Crystal record: Au5FCl4 (I4/mmm)

This crystal was built from Ag5FBr4 (I4/mmm; itself a randomly generated crystal) by replacing Br by Cl, then replacing Ag by Au.

How was it computed?
Structure relaxed by r2SCAN in the program VASP. Also run on that structure: the hybrid HSE06@PBE (GPAW). Relaxed separately: PBEsol (Quantum ESPRESSO) and the machine-learned potential SevenNet-l3i5+D3(BJ).

Computing times, on virtual CPUs of a shared Intel Xeon server
Method | k-points | One run
r2SCAN (VASP) | 6×6×6 | not given
r2SCAN (GPAW) | 6×6×6 | 11 min on 8 CPUs
PBEsol (Quantum ESPRESSO) | 6×6×6 | not given
mBJ (VASP) | 6×6×6 | not given
HSE06@PBE (GPAW) | 3×3×3 | 4.2 min on 4 CPUs
SevenNet-l3i5+D3(BJ) | n/a | under 1 s on 1 CPU
One run is the wall time to compute the 10-atom cell from scratch, at fixed geometry with those k-points, plus any analysis of its bands, orbitals and charges, which differs between methods.

The cell's proportions changed by 51% as it relaxed. A machine-learned potential finds that this structure, once disturbed, distorts and gains at least 224 meV per atom.

Where are the atoms?
The crystal is tetragonal (I4/mmm). Its primitive cell in fractional coordinates:
a, b, c = 8.221, 8.221, 8.221 Å; α, β, γ = 94.12°, 94.12°, 148.89°
F 0.5 0.5 0
Cl 0 0.3017 0.3017
Cl 0.3017 0 0.3017
Cl 0 0.6983 0.6983
Cl 0.6983 0 0.6983
Au 0 0 0
Au 0.7438 0.5 0.2438
Au 0.5 0.7438 0.2438
Au 0.5 0.2562 0.7562
Au 0.2562 0.5 0.7562

What does the calculation predict?
Property | Method and value
Band gap (eV) | r2SCAN gives 1.21, HSE06@PBE gives 1.87, PBEsol gives 0.99
Formation energy (eV/atom) | r2SCAN gives −0.084, PBEsol gives 0.077, SevenNet-l3i5+D3(BJ) gives 0.057
Volume per atom (Å³) | r2SCAN gives 27.65, PBEsol gives 27.40, SevenNet-l3i5+D3(BJ) gives 25.57
Harmonic-mean electron mass (m_e) | r2SCAN gives 0.439
Harmonic-mean hole mass (m_e) | r2SCAN gives 1.77

In r2SCAN the gap is indirect; the valence edge is mainly Au d; the conduction edge is mainly Au d and Au s.

What is known of its stability?
At 0 K, SevenNet-l3i5+D3(BJ) finds it unstable, with imaginary vibration at the zone centre (down to 75i cm⁻¹).